Relaxed structures from a DFT study of gaseous Zr(O)H; name: hydridooxozirconium

They can include metastable forms and fragments. An ion may have rearranged or come apart. Learned potentials proposed many of the starting structures.

The neutral form of Zr(O)H (1 H, 1 O and 1 Zr atoms, doublet), relaxed in ωB97X-D3(BJ):
3
pbc="F F F"
Zr 0.249 0.615 0.282
O -1.327 -0.008 0.575
H 1.078 -0.607 -0.857

The cation of Zr(O)H (1 H, 1 O and 1 Zr atoms, charge +1, singlet), relaxed in ωB97X-D3(BJ):
3
pbc="F F F"
Zr 0.29 0.567 0.368
O -1.282 -0.004 0.483
H 0.991 -0.563 -0.851

The anion of Zr(O)H (1 H, 1 O and 1 Zr atoms, charge -1, singlet), relaxed in ωB97X-D3(BJ):
3
pbc="F F F"
Zr 0.248 0.616 0.294
O -1.366 0.009 0.595
H 1.118 -0.625 -0.889
